Relaxed point defects in CF2 (P21/c)

Each is one defect in a periodic cell, named by the atoms that it adds and removes. Nearby atoms may have rearranged, and its site needn't be the most stable one. Unless it was free, the lattice is the bulk crystal's, which may come from another functional.

B in place of one C atom (BC23F48, charge -3), loosely relaxed in r2SCAN+rVV10:
72
Lattice="-5.7321 5.9003 -5.5451 -5.7321 -5.9003 -5.5451 -7.3005 5.9003 5.3381" pbc="T T T"
B -11.23 0.23 -10.377
C -12.739 2.811 -7.767
C -8.381 -3.114 -7.735
C -8.379 2.836 -7.71
F -11.618 2.163 -7.487
F -9.537 0.16 -7.308
F -13.423 3.148 -6.676
F -9.097 3.152 -6.629
F -6.919 -0.914 -6.467
C -10.228 -0.203 -6.238
C -14.203 6.055 -5.056
C -9.925 0.193 -5.017
C -5.791 0.515 -4.975
C -9.87 6.088 -5.014
F -13.307 0.974 -4.823
F -13.065 6.698 -4.815
F -8.901 0.981 -4.727
F -15.428 3.122 -4.687
F -17.335 6.762 -4.737
F -8.79 6.794 -4.732
F -11.075 2.917 -4.599
F -6.733 3.307 -4.555
F -6.743 -3.075 -4.54
F -14.901 5.822 -3.96
F -6.199 -0.279 -3.861
F -10.619 -0.175 -3.946
F -10.595 5.795 -3.941
F -4.169 -2.16 -3.672
F -8.528 -2.1 -3.671
F -12.874 3.784 -3.65
F -6.284 5.92 -3.716
C -16.106 3.239 -3.559
C -11.758 3.093 -3.464
F -8.602 3.853 -3.527
F -4.214 3.898 -3.498
C -7.394 -2.763 -3.44
C -7.411 3.268 -3.434
C -11.352 2.617 -2.304
C -6.995 2.688 -2.324
C -11.338 8.683 -2.304
F -10.203 1.952 -2.187
F -14.56 2.12 -2.213
F -5.817 2.087 -2.191
F -10.207 8.026 -2.085
F -14.56 8.096 -2.081
F -12.425 0.036 -1.967
F -12.584 6.27 -1.936
F -8.11 0.028 -1.809
F -3.794 0.112 -1.779
F -8.278 6.136 -1.827
F -11.998 2.742 -1.175
F -7.698 2.662 -1.198
F -11.99 8.998 -1.207
F -3.345 2.956 -1.063
F -9.929 4.851 -1.062
F -9.968 -0.843 -1.004
F -1.315 -0.788 -0.985
F -5.521 4.906 -0.968
F -5.588 -0.874 -0.944
C -12.936 5.511 -0.796
C -8.847 -0.202 -0.726
C -4.487 -0.167 -0.692
C -8.713 5.416 -0.717
C -8.806 6.273 0.437
F -11.828 6.92 0.735
F -9.634 2.777 0.876
F -5.323 2.766 0.928
F -9.166 5.593 1.581
F -7.133 3.743 1.748
C -10.346 3.106 1.946
C -6.017 3.093 2.027
C -7.45 5.765 4.731

B in place of one C atom (BC23F48, charge -2, atomic moments summing to 0.6 μB), loosely relaxed in r2SCAN+rVV10:
72
Lattice="-5.7321 5.9003 -5.5451 -5.7321 -5.9003 -5.5451 -7.3005 5.9003 5.3381" pbc="T T T"
B -11.258 0.214 -10.393
C -12.729 2.81 -7.789
C -8.381 -3.109 -7.73
C -8.373 2.791 -7.695
F -11.611 2.153 -7.515
F -9.544 0.114 -7.326
F -13.426 3.104 -6.69
F -9.087 3.076 -6.608
F -7.004 -0.828 -6.462
C -10.238 -0.185 -6.244
C -14.213 6.066 -5.053
C -9.904 0.186 -5.023
C -5.742 0.463 -4.955
C -9.887 6.106 -5.023
F -13.223 0.947 -4.812
F -13.104 6.762 -4.815
F -8.846 0.919 -4.727
F -15.418 2.891 -4.701
F -17.376 6.761 -4.74
F -6.73 -3.028 -4.559
F -11.073 2.888 -4.606
F -6.779 3.197 -4.586
F -10.631 -0.142 -3.958
F -14.893 5.786 -3.956
F -10.601 5.802 -3.943
F -6.207 -0.234 -3.822
F -8.522 -2.085 -3.675
F -12.865 3.765 -3.653
F -6.318 5.873 -3.735
F -4.162 -2.153 -3.636
F -4.187 3.819 -3.604
F -8.597 3.911 -3.563
C -7.388 -2.747 -3.457
C -11.743 3.083 -3.467
C -7.425 3.286 -3.453
C -11.332 2.614 -2.305
C -7.003 2.807 -2.299
C -11.355 8.665 -2.304
F -10.181 1.954 -2.181
F -14.568 2.116 -2.173
F -5.859 2.159 -2.121
F -14.555 8.04 -2.092
F -10.219 8 -2.096
F -12.459 0.05 -1.991
F -12.517 6.149 -1.909
F -8.128 0.087 -1.806
F -3.83 0.139 -1.788
F -8.185 6.062 -1.801
F -11.97 2.758 -1.172
F -7.684 2.955 -1.16
F -12.003 8.946 -1.199
F -3.334 3.046 -1.073
F -9.942 -0.884 -0.999
F -1.334 -0.811 -1.011
F -9.916 4.928 -1.015
F -5.59 4.985 -0.95
F -5.596 -0.888 -0.94
C -12.998 5.464 -0.778
C -8.848 -0.193 -0.724
C -4.509 -0.161 -0.696
C -8.883 5.702 -0.729
C -8.55 6.078 0.488
F -11.73 6.755 0.719
F -3.082 0.925 0.799
F -9.628 2.812 0.884
F -5.329 2.815 0.926
F -9.217 5.748 1.579
F -7.14 3.766 1.763
C -10.344 3.096 1.97
C -6.021 3.107 2.03
C -10.371 9.047 1.956
C -7.473 5.749 4.713

B in place of one C atom (BC47F96, charge -1), relaxed in r2SCAN+rVV10:
144
Lattice="-4.3442 11.8007 -0.069 -2.7758 -5.9003 -10.9522 -13.0327 0 -0.2069" pbc="T T T"
C -15.623 0.177 -10.55
C -11.281 0.179 -10.482
C -15.645 6.062 -10.539
C -11.255 6.089 -10.494
C -6.939 0.17 -10.41
F -14.511 0.857 -10.291
B -6.906 6.105 -10.339
F -14.448 -4.963 -10.199
F -10.195 -5.034 -10.229
F -10.175 0.863 -10.221
F -5.831 -5.008 -10.148
F -12.429 -3.032 -10.095
F -5.829 0.843 -10.142
F -16.782 2.829 -10.149
F -12.445 2.848 -10.094
F -8.108 -3.045 -10.027
F -3.756 -2.973 -9.951
F -8.101 2.874 -10.048
F -16.324 -0.102 -9.46
F -11.985 -0.104 -9.393
F -16.308 5.76 -9.434
F -11.965 5.775 -9.409
F -7.649 -0.114 -9.326
F -14.244 -2.099 -9.242
F -9.904 -2.086 -9.16
F -14.243 3.809 -9.233
F -9.894 3.843 -9.185
F -7.641 5.799 -9.204
F -5.575 -2.095 -9.059
C -17.481 3.111 -9.052
F -5.559 3.778 -9.089
C -13.134 -2.783 -9.003
C -13.13 3.129 -8.993
C -8.777 3.169 -8.953
C -8.793 -2.774 -8.924
C -4.437 -2.757 -8.844
C -12.746 -3.141 -7.793
C -17.081 2.757 -7.844
C -12.739 2.772 -7.784
C -8.404 -3.135 -7.715
C -8.399 2.799 -7.743
F -11.631 -3.824 -7.552
C -4.05 -3.126 -7.637
F -15.96 2.083 -7.605
F -7.296 -3.822 -7.472
F -11.626 2.091 -7.542
F -7.29 2.107 -7.494
F -2.931 -3.775 -7.367
F -13.893 0.102 -7.378
F -18.246 5.978 -7.449
F -13.896 6.01 -7.38
F -9.554 0.119 -7.319
F -9.582 6.013 -7.299
F -5.217 0.109 -7.242
F -13.435 -2.875 -6.688
F -13.426 3.051 -6.683
F -9.093 -2.857 -6.615
F -9.085 3.08 -6.639
F -15.705 5.035 -6.558
F -4.77 -2.872 -6.544
F -11.359 -0.863 -6.495
F -4.732 3.025 -6.53
F -11.38 5.032 -6.461
F -7.023 -0.869 -6.415
F -7.029 5.022 -6.403
F -2.676 -0.86 -6.347
C -14.601 -0.177 -6.288
C -14.602 5.723 -6.294
C -10.256 -0.175 -6.229
C -5.919 -0.179 -6.154
C -10.272 5.723 -6.211
C -5.922 5.709 -6.158
C -14.236 0.186 -5.071
C -14.236 6.077 -5.075
C -9.889 0.175 -5.011
C -9.903 6.073 -4.992
C -5.553 0.175 -4.936
C -5.555 6.073 -4.942
F -17.48 6.756 -4.884
F -13.13 0.873 -4.823
F -8.781 0.865 -4.758
F -13.132 6.766 -4.813
F -4.451 0.864 -4.672
F -15.427 2.876 -4.707
F -8.799 6.761 -4.729
F -15.381 8.766 -4.683
F -11.072 2.816 -4.589
F -11.058 8.757 -4.612
F -6.731 2.844 -4.546
F -6.72 8.767 -4.544
F -14.939 5.788 -3.988
F -10.581 -0.115 -3.923
F -10.603 5.781 -3.902
F -6.263 5.795 -3.851
F -17.225 9.664 -3.863
F -6.259 -0.112 -3.849
F -1.914 -0.084 -3.782
F -12.856 9.72 -3.756
F -12.866 3.796 -3.74
F -8.529 3.806 -3.685
F -8.516 9.724 -3.675
F -4.199 3.818 -3.629
C -16.105 9.017 -3.59
C -11.76 3.103 -3.487
C -11.748 9.034 -3.512
C -7.416 3.125 -3.445
C -3.078 3.144 -3.391
C -7.402 9.039 -3.437
C -15.718 8.644 -2.384
C -11.383 2.737 -2.276
C -11.359 8.673 -2.303
C -7.024 2.768 -2.236
C -2.674 2.788 -2.185
F -14.576 7.984 -2.174
C -7.009 8.685 -2.228
F -14.598 2.121 -2.149
F -10.246 7.988 -2.068
F -12.525 0.081 -2.02
F -10.268 2.061 -2.04
F -5.911 2.087 -1.996
F -5.904 7.993 -1.991
F -12.506 6.013 -1.901
F -8.193 0.127 -1.82
F -3.842 0.135 -1.793
F -8.169 6.007 -1.835
F -3.829 5.995 -1.767
F -16.398 8.849 -1.276
F -12.058 3.04 -1.182
F -12.044 8.942 -1.201
F -7.709 3.05 -1.135
F -3.373 3.071 -1.088
F -14.325 5.053 -1.084
F -7.707 8.947 -1.133
F -14.326 10.908 -1.081
F -9.979 5.04 -1.008
F -9.958 10.932 -1.001
F -5.655 10.884 -1.049
F -5.644 5.041 -0.935
C -13.215 -0.179 -0.84
C -13.216 5.727 -0.816
C -8.901 -0.19 -0.734
C -4.509 -0.164 -0.689
C -8.873 5.723 -0.746
C -4.532 5.719 -0.676

B in place of one C atom (BC47F96, charge +1), relaxed in r2SCAN+rVV10:
144
Lattice="-4.3442 11.8007 -0.069 -2.7758 -5.9003 -10.9522 -13.0327 0 -0.2069" pbc="T T T"
C -15.626 0.162 -10.547
C -11.281 0.178 -10.482
C -15.595 6.086 -10.549
C -11.298 6.055 -10.474
C -6.929 0.193 -10.417
F -14.526 0.854 -10.288
F -14.416 -5.051 -10.187
F -5.824 -5.086 -10.156
F -10.137 -5.045 -10.224
F -10.173 0.862 -10.224
F -5.824 0.886 -10.167
F -16.788 2.889 -10.177
B -6.862 6.122 -10.217
F -12.406 -3.01 -10.075
F -12.44 2.869 -10.084
F -3.692 -3.209 -9.968
F -8.082 -3.025 -10.019
F -8.091 2.961 -10.026
F -16.32 -0.142 -9.458
F -16.292 5.793 -9.458
F -11.98 -0.11 -9.393
F -11.994 5.79 -9.381
F -7.617 -0.102 -9.323
F -5.505 -2.193 -9.199
F -14.232 -2.088 -9.23
F -9.893 -2.076 -9.171
F -14.252 3.816 -9.236
F -9.924 3.838 -9.157
F -7.661 5.766 -9.244
C -17.479 3.155 -9.08
F -5.563 3.841 -9.117
C -13.11 -2.754 -8.982
C -13.141 3.136 -8.99
C -4.409 -2.864 -8.897
C -8.782 -2.757 -8.925
C -8.804 3.171 -8.925
C -17.106 2.787 -7.867
C -12.735 -3.122 -7.77
C -12.762 2.77 -7.779
C -4.038 -3.167 -7.663
C -8.405 -3.124 -7.713
C -8.418 2.777 -7.722
F -16 2.099 -7.622
F -11.622 -3.798 -7.521
F -7.293 -3.806 -7.47
F -11.65 2.09 -7.533
F -7.295 2.112 -7.497
F -2.928 -3.837 -7.389
F -13.905 0.117 -7.393
F -18.252 6.006 -7.44
F -13.911 6.017 -7.369
F -9.563 0.126 -7.318
F -5.218 0.097 -7.266
F -9.585 6.024 -7.293
F -13.441 -2.86 -6.677
F -13.461 3.037 -6.683
F -9.102 -2.855 -6.618
F -4.738 -2.845 -6.59
F -9.125 3.002 -6.626
F -4.773 3.059 -6.568
F -11.367 -0.849 -6.485
F -11.386 5.038 -6.468
F -15.72 5.052 -6.535
F -7.029 -0.86 -6.428
F -2.682 -0.854 -6.36
F -7.03 5.041 -6.405
C -14.609 -0.171 -6.307
C -14.612 5.735 -6.28
C -10.26 -0.166 -6.23
C -5.919 -0.18 -6.174
C -10.282 5.723 -6.205
C -5.921 5.721 -6.143
C -14.24 0.179 -5.089
C -14.238 6.092 -5.064
C -9.885 0.181 -5.011
C -5.546 0.176 -4.957
C -9.905 6.067 -4.986
C -5.55 6.076 -4.926
F -17.475 6.758 -4.876
F -13.132 0.858 -4.817
F -13.128 6.773 -4.809
F -8.781 0.86 -4.742
F -4.438 0.857 -4.7
F -15.387 2.854 -4.675
F -8.8 6.754 -4.731
F -11.038 2.891 -4.598
F -6.697 2.865 -4.552
F -15.42 8.768 -4.65
F -11.051 8.773 -4.619
F -6.719 8.754 -4.553
F -14.939 5.816 -3.971
F -10.59 -0.115 -3.923
F -6.248 -0.106 -3.868
F -10.598 5.768 -3.896
F -1.911 -0.111 -3.792
F -6.253 5.795 -3.838
F -17.226 9.75 -3.829
F -12.862 9.716 -3.763
F -12.865 3.79 -3.734
F -8.506 3.81 -3.697
F -8.525 9.71 -3.703
F -4.16 3.809 -3.616
C -16.114 9.074 -3.57
C -11.745 3.126 -3.506
C -7.392 3.132 -3.455
C -11.747 9.037 -3.522
C -7.415 9.03 -3.459
C -3.053 3.123 -3.375
C -11.358 2.742 -2.298
C -11.367 8.669 -2.312
C -15.741 8.755 -2.34
C -7.009 2.769 -2.244
C -2.675 2.753 -2.165
C -7.031 8.669 -2.247
F -14.587 2.068 -2.135
F -10.236 2.08 -2.06
F -10.255 7.99 -2.066
F -5.897 2.089 -1.999
F -5.916 7.992 -2.001
F -14.646 8.082 -2.045
F -12.487 0.146 -1.914
F -12.54 6.014 -1.907
F -8.175 0.13 -1.842
F -3.822 0.082 -1.751
F -8.178 6.019 -1.836
F -3.832 6.043 -1.771
F -16.462 9.091 -1.27
F -12.07 2.969 -1.201
F -12.068 8.936 -1.217
F -7.708 3.037 -1.149
F -3.36 3.011 -1.062
F -14.33 5.018 -1.064
F -7.721 8.946 -1.147
F -14.333 10.987 -1.065
F -9.985 5.045 -1.007
F -10.004 10.943 -1.016
F -5.613 11.056 -1.045
C -13.203 -0.144 -0.882
F -5.63 5.052 -0.942
C -13.227 5.714 -0.812
C -8.861 -0.15 -0.745
C -4.549 -0.193 -0.672
C -8.878 5.729 -0.748
C -4.53 5.742 -0.682

B in place of one C atom (BC47F96, atomic moments summing to 0.6 μB), loosely relaxed in r2SCAN+rVV10:
144
Lattice="-4.3442 11.8007 -0.069 -2.7758 -5.9003 -10.9522 -13.0327 0 -0.2069" pbc="T T T"
C -15.625 0.174 -10.548
C -11.28 0.183 -10.481
C -15.622 6.076 -10.549
C -11.284 6.081 -10.485
C -6.938 0.18 -10.412
F -14.521 0.863 -10.285
B -6.892 6.128 -10.283
F -14.464 -4.99 -10.225
F -10.174 -5.037 -10.219
F -5.834 -5.032 -10.159
F -10.174 0.87 -10.22
F -16.797 2.855 -10.172
F -12.429 -3.024 -10.085
F -5.832 0.866 -10.149
F -12.453 2.856 -10.094
F -3.752 -3.079 -9.951
F -8.106 -3.044 -10.024
F -8.108 2.889 -10.033
F -16.329 -0.113 -9.46
F -16.314 5.782 -9.457
F -11.983 -0.1 -9.392
F -11.986 5.796 -9.396
F -7.641 -0.105 -9.323
F -14.241 -2.089 -9.228
F -9.903 -2.086 -9.161
F -14.253 3.81 -9.232
F -9.912 3.828 -9.167
F -7.644 5.8 -9.246
F -5.556 -2.111 -9.1
C -17.483 3.132 -9.071
F -5.564 3.815 -9.107
C -13.123 -2.763 -8.987
C -13.139 3.13 -8.992
C -8.791 -2.769 -8.921
C -4.442 -2.786 -8.853
C -8.797 3.15 -8.929
C -17.094 2.776 -7.862
C -12.737 -3.126 -7.778
C -12.747 2.773 -7.783
C -8.4 -3.127 -7.713
C -8.407 2.783 -7.724
C -4.053 -3.129 -7.639
F -15.982 2.094 -7.617
F -11.625 -3.81 -7.539
F -7.287 -3.81 -7.473
F -11.634 2.093 -7.543
F -7.292 2.102 -7.487
F -2.94 -3.804 -7.389
F -13.901 0.108 -7.383
F -18.245 5.998 -7.446
F -13.898 6.006 -7.381
F -9.555 0.113 -7.315
F -9.57 6.014 -7.301
F -5.212 0.109 -7.245
F -13.427 -2.854 -6.677
F -13.434 3.047 -6.682
F -9.084 -2.851 -6.61
F -9.092 3.048 -6.619
F -4.747 3.052 -6.555
F -15.707 5.034 -6.555
F -4.738 -2.847 -6.54
F -11.362 -0.863 -6.487
F -11.374 5.037 -6.475
F -7.019 -0.865 -6.418
F -7.021 5.031 -6.409
F -2.676 -0.861 -6.349
C -14.604 -0.175 -6.294
C -14.602 5.72 -6.293
C -10.257 -0.176 -6.226
C -5.916 -0.176 -6.156
C -10.269 5.725 -6.213
C -5.917 5.718 -6.149
C -14.239 0.183 -5.077
C -14.236 6.076 -5.076
C -9.889 0.178 -5.009
C -9.899 6.078 -4.996
C -5.55 0.181 -4.939
C -5.55 6.077 -4.933
F -17.476 6.762 -4.88
F -13.134 0.869 -4.815
F -13.133 6.765 -4.813
F -8.784 0.865 -4.747
F -4.446 0.868 -4.678
F -15.412 2.859 -4.692
F -8.793 6.766 -4.737
F -15.403 8.748 -4.694
F -11.064 2.851 -4.613
F -11.065 8.755 -4.618
F -6.726 8.752 -4.556
F -6.722 2.852 -4.549
F -14.941 5.79 -3.988
F -10.591 -0.11 -3.921
F -6.253 -0.105 -3.85
F -10.6 5.791 -3.906
F -1.912 -0.1 -3.783
F -12.861 3.809 -3.754
F -6.254 5.795 -3.844
F -17.208 9.693 -3.834
F -12.863 9.711 -3.755
F -8.52 3.809 -3.685
F -8.521 9.713 -3.69
F -4.18 3.813 -3.624
C -16.093 9.016 -3.593
C -11.749 3.127 -3.511
C -11.75 9.029 -3.515
C -7.41 9.028 -3.453
C -7.406 3.128 -3.447
C -3.066 3.134 -3.384
C -15.701 8.66 -2.384
C -11.359 2.77 -2.302
C -11.359 8.672 -2.306
C -7.014 2.771 -2.238
C -2.676 2.781 -2.173
C -7.019 8.669 -2.244
F -14.594 2.1 -2.139
F -10.247 2.088 -2.059
F -14.582 7.988 -2.143
F -10.246 7.99 -2.066
F -12.523 0.091 -1.97
F -5.9 2.09 -1.999
F -5.905 7.989 -2.004
F -12.511 6.005 -1.901
F -8.175 0.113 -1.834
F -3.831 0.112 -1.769
F -8.166 6.009 -1.834
F -3.824 6.008 -1.765
F -16.388 8.929 -1.281
F -12.047 3.045 -1.201
F -12.044 8.946 -1.204
F -7.697 3.047 -1.135
F -3.36 3.057 -1.071
F -14.32 5.031 -1.075
F -7.705 8.948 -1.143
F -14.325 10.935 -1.072
F -9.974 5.038 -1.008
F -9.979 10.935 -1.012
F -5.629 10.932 -1.023
C -13.219 -0.18 -0.871
F -5.633 5.037 -0.939
C -13.215 5.719 -0.813
C -8.875 -0.178 -0.745
C -4.533 -0.176 -0.68
C -8.87 5.725 -0.745
C -4.528 5.724 -0.677
